Relaxed structures from a DFT study of Zr(NMe2)4 adsorbed on Ir(111), with a quarter layer of O in fcc hollows (2×2)

They can include metastable forms and reference structures, such as a clean host or a free molecule. Learned potentials proposed many of the starting structures, and made any amorphous part.

A slab (C8H24Ir64N4O4Zr), relaxed in r2SCAN+rVV10 with the first 32 atoms held:
105
Lattice="10.8437 0 0 -5.4218 9.3909 0 0 0 32" pbc="T T F"
Ir 0 1.565 5
Ir 2.711 1.565 5
Ir 5.422 1.565 5
Ir 8.133 1.565 5
Ir -1.355 3.913 5
Ir 1.355 3.913 5
Ir 4.066 3.913 5
Ir 6.777 3.913 5
Ir -2.711 6.261 5
Ir 0 6.261 5
Ir 2.711 6.261 5
Ir 5.422 6.261 5
Ir -4.066 8.608 5
Ir -1.355 8.608 5
Ir 1.355 8.608 5
Ir 4.066 8.608 5
Ir 1.355 0.783 7.213
Ir 4.066 0.783 7.213
Ir 6.777 0.783 7.213
Ir 9.488 0.783 7.213
Ir 0 3.13 7.213
Ir 2.711 3.13 7.213
Ir 5.422 3.13 7.213
Ir 8.133 3.13 7.213
Ir -1.355 5.478 7.213
Ir 1.355 5.478 7.213
Ir 4.066 5.478 7.213
Ir 6.777 5.478 7.213
Ir -2.711 7.826 7.213
Ir 0 7.826 7.213
Ir 2.711 7.826 7.213
Ir 5.422 7.826 7.213
Ir -1.345 2.345 9.38
Ir 1.367 2.341 9.409
Ir 4.065 2.369 9.416
Ir 6.775 2.353 9.4
Ir -2.702 4.69 9.368
Ir 0.008 4.689 9.38
Ir 2.728 4.686 9.406
Ir 5.414 4.683 9.384
Ir -1.363 7.04 9.406
Ir 1.364 7.041 9.379
Ir 4.08 7.035 9.41
Ir -4.059 7.055 9.388
Ir -5.406 9.382 9.403
Ir -2.732 9.379 9.417
Ir 0 9.389 9.37
Ir 2.715 9.386 9.374
Ir 0.054 1.596 11.628
Ir 2.658 1.592 11.633
Ir 5.47 1.571 11.599
Ir 8.074 1.598 11.616
Ir -1.348 3.909 11.551
Ir 1.358 3.863 11.627
Ir 6.802 3.854 11.577
Ir -2.649 6.269 11.582
Ir -0.052 6.293 11.623
Ir 2.74 6.298 11.636
Ir 5.362 6.291 11.561
Ir -1.343 8.562 11.604
Ir 1.353 8.609 11.55
Ir 4.051 8.562 11.617
Ir 4.112 3.919 11.78
Ir -4.067 8.566 11.791
O 9.452 0.82 12.836
O 4.072 0.78 12.855
O 1.319 5.503 12.858
O 6.769 5.472 12.905
N 4.369 4.09 13.918
N -4.156 8.214 13.922
H 6.305 3.198 14.055
H -2.37 7.059 14.079
H 3 8.715 14.179
Zr 5.243 6.309 14.346
H -2.152 8.8 14.344
H 10.552 0.191 14.407
H 4.959 2.089 14.364
H 2.689 2.865 14.351
H 2.364 4.612 14.394
C 5.315 3.114 14.5
C -2.824 7.954 14.505
H 1.341 0.857 14.553
C 3.098 3.846 14.624
C -4.695 9.349 14.694
H 7.88 4.585 14.774
H 1.673 7.732 14.811
C 2.671 8.138 15.04
N 3.609 7.077 15.359
H 5.401 3.314 15.574
H -2.933 7.804 15.584
H 3.281 3.835 15.703
C 7.695 4.925 15.792
H -4.677 9.091 15.761
N 6.488 5.726 15.877
H 2.564 8.829 15.889
H -2.272 5.505 16.117
H 7.633 4.042 16.445
H 2.149 5.997 16.44
C 3.16 6.406 16.569
H 3.819 5.58 16.844
C 6.356 6.264 17.221
H 5.534 6.975 17.29
H 3.128 7.106 17.417
H -3.568 6.791 17.518
H 6.19 5.469 17.963

A slab (C8H24Ir64N4O4Zr), relaxed in r2SCAN+rVV10 with the first 32 atoms held:
105
Lattice="10.8437 0 0 -5.4218 9.3909 0 0 0 32" pbc="T T F"
Ir 0 1.565 5
Ir 2.711 1.565 5
Ir 5.422 1.565 5
Ir 8.133 1.565 5
Ir -1.355 3.913 5
Ir 1.355 3.913 5
Ir 4.066 3.913 5
Ir 6.777 3.913 5
Ir -2.711 6.261 5
Ir 0 6.261 5
Ir 2.711 6.261 5
Ir 5.422 6.261 5
Ir -4.066 8.608 5
Ir -1.355 8.608 5
Ir 1.355 8.608 5
Ir 4.066 8.608 5
Ir 1.355 0.783 7.213
Ir 4.066 0.783 7.213
Ir 6.777 0.783 7.213
Ir 9.488 0.783 7.213
Ir 0 3.13 7.213
Ir 2.711 3.13 7.213
Ir 5.422 3.13 7.213
Ir 8.133 3.13 7.213
Ir -1.355 5.478 7.213
Ir 1.355 5.478 7.213
Ir 4.066 5.478 7.213
Ir 6.777 5.478 7.213
Ir -2.711 7.826 7.213
Ir 0 7.826 7.213
Ir 2.711 7.826 7.213
Ir 5.422 7.826 7.213
Ir 4.072 2.343 9.372
Ir 6.794 2.347 9.386
Ir -1.35 2.359 9.404
Ir 1.351 2.351 9.397
Ir -2.69 4.686 9.402
Ir -0.011 4.688 9.386
Ir 2.716 4.686 9.368
Ir 5.428 4.688 9.379
Ir -4.053 7.041 9.383
Ir -1.35 7.04 9.45
Ir 4.061 7.028 9.419
Ir 1.351 7.05 9.369
Ir -5.407 9.378 9.371
Ir -2.69 9.377 9.421
Ir -0.003 9.386 9.404
Ir 2.71 9.379 9.376
Ir 4.065 3.913 11.549
Ir 0.05 1.54 11.596
Ir 2.615 1.624 11.612
Ir 5.515 1.63 11.6
Ir 8.077 1.577 11.607
Ir 1.37 3.86 11.576
Ir 6.78 3.859 11.613
Ir -2.684 6.254 11.637
Ir -0.042 6.261 11.588
Ir 2.748 6.276 11.606
Ir 5.367 6.284 11.636
Ir 4.071 8.534 11.628
Ir -4.06 8.585 11.566
Ir 1.367 8.59 11.558
Ir -1.315 3.86 11.745
Ir -1.34 8.481 11.89
O 4.061 0.936 12.76
O 9.475 0.747 12.852
O 1.276 5.443 12.943
O 6.737 5.462 12.879
N -1.143 3.812 13.887
N -1.152 8.08 14.007
H 0.92 3.274 14.083
H 0.955 8.39 14.145
H 8.257 2.297 14.225
H 7.615 3.95 14.257
H -3.246 8.134 14.299
H 5.407 0.468 14.372
H -0.213 1.947 14.365
Zr -0.437 5.918 14.442
C -0.053 3.02 14.503
C 8.464 3.329 14.526
H 2.995 0.292 14.572
H 2.522 4.606 14.64
C 0.02 8.786 14.568
C -2.345 8.602 14.699
H -3.485 6.169 15.029
H 3.3 6.105 15.139
C 2.548 5.354 15.43
H -0.041 3.225 15.583
H 8.591 3.348 15.612
N 1.247 5.96 15.659
H 0.036 8.647 15.653
H -2.265 8.376 15.766
C -3.141 5.939 16.038
N -1.697 5.774 16.099
H 2.91 4.868 16.348
H 7.188 5.019 16.35
H 2.028 7.67 16.637
H -3.484 6.739 16.71
C 1.339 6.83 16.818
H 0.366 7.238 17.093
C -1.345 5.244 17.403
H -0.283 5.016 17.463
H -1.905 4.32 17.616
H 1.723 6.282 17.691
H -1.599 5.952 18.207

A slab (C8H24Ir64N4O4Zr), relaxed in rev-vdW-DF2 with the first 32 atoms held:
105
Lattice="10.9141 0 0 -5.4571 9.4519 0 0 0 32.208" pbc="T T F"
Ir 0 1.575 5.032
Ir 2.729 1.575 5.032
Ir 5.457 1.575 5.032
Ir 8.186 1.575 5.032
Ir -1.364 3.938 5.032
Ir 1.364 3.938 5.032
Ir 4.092 3.938 5.032
Ir 6.821 3.938 5.032
Ir -2.729 6.302 5.032
Ir 0 6.302 5.032
Ir 2.729 6.302 5.032
Ir 5.457 6.302 5.032
Ir -4.092 8.664 5.032
Ir -1.364 8.664 5.032
Ir 1.364 8.664 5.032
Ir 4.092 8.664 5.032
Ir 1.364 0.788 7.26
Ir 4.092 0.788 7.26
Ir 6.821 0.788 7.26
Ir 9.55 0.788 7.26
Ir 0 3.15 7.26
Ir 2.729 3.15 7.26
Ir 5.457 3.15 7.26
Ir 8.186 3.15 7.26
Ir -1.364 5.514 7.26
Ir 1.364 5.514 7.26
Ir 4.092 5.514 7.26
Ir 6.821 5.514 7.26
Ir -2.729 7.877 7.26
Ir 0 7.877 7.26
Ir 2.729 7.877 7.26
Ir 5.457 7.877 7.26
Ir 5.456 -0.001 9.43
Ir -1.355 2.36 9.441
Ir -2.722 4.722 9.429
Ir 0.008 4.721 9.442
Ir 5.449 4.714 9.447
Ir 1.372 7.086 9.44
Ir 2.732 9.447 9.436
Ir 1.375 2.357 9.475
Ir 4.09 2.385 9.478
Ir 6.819 2.368 9.466
Ir 2.746 4.717 9.468
Ir -4.087 7.102 9.451
Ir -1.371 7.086 9.472
Ir 4.105 7.081 9.477
Ir -5.442 9.443 9.465
Ir -2.75 9.441 9.478
Ir -1.358 3.936 11.624
Ir 6.846 3.88 11.648
Ir 5.399 6.332 11.636
Ir 1.361 8.665 11.623
Ir 0.049 1.604 11.699
Ir 2.679 1.601 11.706
Ir 5.502 1.579 11.67
Ir 8.131 1.605 11.689
Ir 1.366 3.893 11.698
Ir -2.667 6.309 11.653
Ir -0.048 6.331 11.696
Ir 2.753 6.337 11.709
Ir -1.351 8.622 11.674
Ir 4.076 8.624 11.69
Ir 4.138 3.946 11.86
Ir -4.094 8.622 11.87
O 4.1 0.784 12.945
O 9.513 0.826 12.932
O 1.326 5.54 12.949
O 6.817 5.504 12.99
N 4.396 4.123 14.013
N -4.178 8.276 14.021
H 6.319 3.179 14.133
H -2.375 7.125 14.162
H 3.07 8.676 14.267
Zr 5.31 6.342 14.443
H -2.166 8.879 14.441
H 10.628 0.205 14.499
H 4.939 2.1 14.472
H 2.678 2.934 14.462
H 2.395 4.702 14.498
C 5.324 3.124 14.595
C -2.837 8.02 14.6
H 1.361 0.87 14.651
C 3.117 3.913 14.727
H 7.938 4.561 14.8
C -4.718 9.418 14.791
H 1.743 7.76 15.021
C 2.767 8.156 15.183
N 3.696 7.088 15.523
H 5.428 3.331 15.675
H -2.941 7.864 15.686
H 3.308 3.903 15.815
C 7.784 4.908 15.829
N 6.587 5.728 15.947
H -4.706 9.161 15.868
H 2.713 8.906 15.999
H -2.23 5.48 16.133
H 7.726 4.02 16.49
H 2.224 6.067 16.659
C 3.256 6.456 16.76
H 3.903 5.615 17.046
C 6.485 6.248 17.305
H 5.675 6.981 17.401
H -3.486 6.753 17.599
H 3.253 7.183 17.598
H 6.315 5.437 18.043

A slab (C8H24Ir64N4O4Zr), relaxed in vdW-DF2 with the first 32 atoms held:
105
Lattice="11.2731 0 0 -5.6365 9.7628 0 0 0 33.2672" pbc="T T F"
Ir 0 1.627 5.198
Ir 2.818 1.627 5.198
Ir 5.637 1.627 5.198
Ir 8.455 1.627 5.198
Ir -1.409 4.068 5.198
Ir 1.409 4.068 5.198
Ir 4.227 4.068 5.198
Ir 7.045 4.068 5.198
Ir -2.818 6.509 5.198
Ir 0 6.509 5.198
Ir 2.818 6.509 5.198
Ir 5.637 6.509 5.198
Ir -4.227 8.949 5.198
Ir -1.409 8.949 5.198
Ir 1.409 8.949 5.198
Ir 4.227 8.949 5.198
Ir 1.409 0.814 7.499
Ir 4.227 0.814 7.499
Ir 7.045 0.814 7.499
Ir 9.864 0.814 7.499
Ir 0 3.254 7.499
Ir 2.818 3.254 7.499
Ir 5.637 3.254 7.499
Ir 8.455 3.254 7.499
Ir -1.409 5.695 7.499
Ir 1.409 5.695 7.499
Ir 4.227 5.695 7.499
Ir 7.045 5.695 7.499
Ir -2.818 8.136 7.499
Ir 0 8.136 7.499
Ir 2.818 8.136 7.499
Ir 5.637 8.136 7.499
Ir 5.634 0.001 9.73
Ir -1.4 2.437 9.742
Ir -2.813 4.878 9.73
Ir 0.008 4.877 9.742
Ir 1.415 7.32 9.739
Ir 2.822 9.759 9.736
Ir 1.421 2.434 9.773
Ir 4.223 2.464 9.783
Ir 7.038 2.452 9.764
Ir 2.837 4.871 9.766
Ir 5.627 4.876 9.759
Ir -4.227 7.333 9.761
Ir -1.425 7.322 9.768
Ir 4.241 7.313 9.771
Ir -5.619 9.753 9.765
Ir -2.841 9.753 9.784
Ir 7.065 3.97 12.048
Ir -1.406 4.067 11.993
Ir 5.528 6.569 12.048
Ir 1.4 8.954 11.99
Ir 0.087 1.679 12.102
Ir 2.729 1.68 12.11
Ir 5.719 1.663 12.071
Ir 8.355 1.686 12.098
Ir 1.412 3.978 12.102
Ir -2.724 6.541 12.055
Ir -0.098 6.565 12.104
Ir 2.867 6.57 12.094
Ir -1.403 8.858 12.074
Ir 4.201 8.874 12.078
Ir 4.275 4.09 12.302
Ir -4.234 8.902 12.31
O 4.24 0.806 13.26
O 9.826 0.844 13.252
O 1.37 5.721 13.268
O 7.052 5.684 13.342
N 4.538 4.298 14.543
N -4.314 8.563 14.554
H 6.359 3.166 14.697
H -2.443 7.517 14.732
H 3.412 8.756 14.802
H 10.994 0.178 14.944
H 4.892 2.22 15.002
H 2.706 3.273 15.007
H 2.571 5.043 14.971
Zr 5.685 6.472 14.967
H -2.321 9.274 14.959
H 1.338 0.868 15.148
C 5.367 3.195 15.14
H 8.214 4.517 15.127
C -2.941 8.392 15.144
C 3.215 4.214 15.245
C -4.91 9.73 15.285
H 2.138 7.904 15.682
C 3.157 8.312 15.761
N 4.121 7.258 16.136
H 5.474 3.38 16.216
C 8.194 4.876 16.154
H -3.033 8.263 16.227
H 3.382 4.234 16.328
H -2.135 5.405 16.348
N 7.039 5.766 16.389
H -4.941 9.5 16.358
H 3.144 9.115 16.514
H 8.159 4.005 16.825
H 2.694 6.358 17.434
C 3.737 6.704 17.449
H 4.364 5.857 17.728
C 7.069 6.256 17.782
H -3.223 6.694 18.012
H 6.317 7.026 17.95
H 3.82 7.467 18.238
H 6.898 5.44 18.498
